Relaxed surfaces of Pt7Rh2 (C2/m)

Miller indices refer to the conventional cell with roughly a = 8.7 Å, b = 3.9 Å, c = 8.3 Å, beta = 108.4°. A slab's termination, or an adsorbate's site, needn't be the most stable one. Unless it was free, the lattice is the bulk crystal's, which may come from another functional.

A (310) slab (35 Pt and 10 Rh atoms, net moment 24.3 μB), relaxed in r2SCAN+rVV10:
45
Lattice="7.2987 0 0 -1.5796 8.1282 0 0 0 23.3695" pbc="T T F"
Pt 1.542 0.316 7.179
Pt 6.228 1.224 7.154
Pt 3.642 2.107 7.173
Rh 1.035 3.024 7.227
Pt 5.703 3.909 7.167
Pt 3.085 4.847 7.166
Pt 0.504 5.729 7.164
Pt 5.201 6.64 7.186
Rh 2.57 7.527 7.222
Pt 3.113 0.615 9.436
Pt 0.506 1.501 9.436
Rh 5.206 2.416 9.427
Pt 2.588 3.302 9.446
Pt -0.026 4.236 9.428
Rh -0.543 6.923 9.436
Pt 4.149 7.842 9.442
Pt 4.68 5.118 9.451
Pt 2.071 6.037 9.453
Pt 0 0 11.685
Pt 4.689 0.898 11.682
Rh 2.079 1.806 11.688
Pt 6.764 2.688 11.672
Pt 4.163 3.617 11.669
Pt 1.556 4.511 11.7
Pt -1.045 5.44 11.697
Rh 3.64 6.322 11.682
Pt 1.03 7.23 11.687
Pt 1.57 0.286 13.928
Rh 6.262 1.205 13.933
Pt 3.648 2.091 13.916
Pt 1.039 3.011 13.918
Pt 5.745 3.892 13.942
Pt 3.131 4.826 13.923
Rh 0.513 5.712 13.942
Pt 5.213 6.627 13.934
Pt 2.606 7.513 13.933
Rh 3.149 0.601 16.147
Rh 4.684 5.104 16.142
Pt 0.518 1.488 16.183
Pt 5.215 2.399 16.206
Pt 2.634 3.281 16.203
Pt 0.016 4.22 16.203
Pt 2.077 6.021 16.196
Pt -0.508 6.904 16.215
Pt 4.177 7.812 16.19

A (11-3) slab (35 Pt and 10 Rh atoms, net moment 24.8 μB), relaxed in r2SCAN+rVV10:
45
Lattice="4.7849 0 0 -2.3855 12.403 0 0 0 23.3751" pbc="T T F"
Pt 0.814 1.385 7.169
Pt 3.187 2.753 7.165
Pt 0.813 4.121 7.181
Rh 3.204 5.521 7.219
Pt 0.812 6.885 7.185
Pt 3.193 8.271 7.159
Pt 0.808 9.632 7.179
Pt -1.575 11.035 7.185
Rh 0.81 12.4 7.233
Pt 4.005 1.391 9.442
Rh 1.614 2.755 9.426
Pt -0.781 4.138 9.431
Pt 1.606 5.517 9.443
Pt -0.782 6.89 9.445
Rh 1.616 8.278 9.422
Pt 1.599 11.024 9.441
Pt 1.608 0 9.453
Pt -0.781 9.634 9.476
Pt 2.393 1.376 11.685
Pt 0.041 2.757 11.69
Pt 2.42 4.145 11.663
Rh 0.021 5.506 11.682
Pt 2.42 6.9 11.678
Pt 0.024 8.268 11.688
Pt 2.412 9.636 11.697
Rh 0.027 11.03 11.694
Pt -2.372 12.391 11.712
Rh 0.819 1.378 13.949
Pt 3.213 2.742 13.933
Pt 0.825 4.133 13.922
Pt 3.234 5.512 13.934
Pt 0.829 6.902 13.899
Pt 0.83 9.646 13.93
Pt -1.558 11.019 13.932
Pt 0.829 12.398 13.944
Rh -1.569 8.258 13.953
Rh -0.762 4.136 16.143
Pt 1.62 0.012 16.194
Pt 4.031 1.38 16.21
Pt 1.62 2.748 16.206
Pt 1.623 5.501 16.19
Pt -0.76 6.904 16.196
Pt 1.64 8.265 16.216
Pt -0.764 9.651 16.191
Rh 1.628 11.015 16.156

A (11-2) slab (28 Pt and 8 Rh atoms, net moment 17.2 μB), relaxed in r2SCAN+rVV10 with the first 14 atoms held:
36
Lattice="4.7849 0 0 -0.7985 9.9064 0 0 0 25.2951" pbc="T T F"
Pt 3.198 2.172 10.615
Pt 0.805 3.507 10.932
Rh 3.199 4.858 11.239
Pt 0.804 6.182 11.564
Pt 3.191 7.541 11.861
Pt 0.82 8.88 12.188
Pt 4.005 0.333 12.485
Rh 1.61 1.657 12.81
Pt 4.004 3.008 13.117
Pt 1.611 4.343 13.435
Pt 4.002 5.679 13.752
Rh 1.612 7.03 14.059
Pt 4.002 8.354 14.384
Pt 1.604 9.713 14.681
Rh 3.985 7.382 7.339
Pt 1.584 8.637 7.58
Pt 4.755 0.065 7.813
Pt 2.385 1.372 8.109
Rh 0 2.684 8.462
Pt 2.38 3.984 8.714
Pt -0.02 5.332 8.9
Pt 2.358 6.619 9.268
Pt 0.003 8.022 9.726
Rh 2.413 9.385 10.028
Pt 0.813 0.83 10.324
Pt 0.016 1.142 14.986
Pt 2.399 2.515 15.258
Rh 0.021 3.85 15.565
Pt 2.471 5.25 15.992
Pt 0.04 6.544 16.383
Pt 2.411 7.876 16.606
Rh 0.025 9.193 16.843
Pt 3.206 0.573 17.203
Pt 0.81 1.895 17.49
Pt 3.222 3.222 17.749
Pt 0.809 4.496 17.935

A (100) slab (42 Pt and 12 Rh atoms, net moment 19.7 μB), relaxed in r2SCAN+rVV10:
54
Lattice="7.7942 0 0 0 8.2802 0 0 0 26.7877" pbc="T T F"
Pt 7.788 0.006 7.386
Pt 7.789 2.768 7.408
Pt 7.789 5.526 7.387
Pt 1.999 4.138 8.541
Pt 1.989 1.396 8.56
Pt 5.8 1.394 8.568
Pt 5.791 4.138 8.552
Rh 1.924 6.912 8.603
Rh 5.861 6.912 8.604
Pt 3.892 0.016 9.811
Rh 3.893 2.776 9.839
Pt 3.892 5.522 9.782
Rh 0 2.773 10.045
Pt 0.004 5.517 10.039
Pt 0.004 0.018 10.056
Pt 1.98 1.395 11.327
Pt 5.81 1.393 11.326
Pt 1.978 4.14 11.331
Pt 5.813 4.141 11.328
Pt 2.006 6.932 11.331
Pt 5.785 6.928 11.314
Rh 3.906 0.017 12.713
Rh 7.78 0.01 12.714
Pt 3.898 2.772 12.705
Pt 7.79 2.778 12.72
Pt 3.901 5.542 12.702
Pt 7.79 5.544 12.718
Pt 1.953 1.399 14.068
Pt 5.845 1.405 14.083
Rh 1.962 4.167 14.074
Rh 5.836 4.16 14.075
Pt 1.953 6.913 14.069
Pt 5.841 6.916 14.086
Pt 3.929 0.036 15.46
Pt 7.765 0.037 15.456
Pt 3.933 2.784 15.461
Pt 7.763 2.782 15.46
Pt 3.958 5.529 15.474
Pt 7.737 5.525 15.457
Rh 1.949 1.404 16.743
Pt 1.945 4.159 16.731
Pt 1.944 6.94 16.748
Rh 5.85 1.402 16.949
Pt 5.851 4.161 16.977
Pt 5.851 6.935 17.006
Pt 3.951 0.039 18.236
Pt 7.744 0.039 18.246
Pt 3.942 2.783 18.219
Pt 7.754 2.781 18.228
Rh 0.024 5.545 18.185
Rh 3.881 5.545 18.183
Pt 1.954 1.409 19.379
Pt 1.954 4.171 19.402
Pt 1.954 6.931 19.401
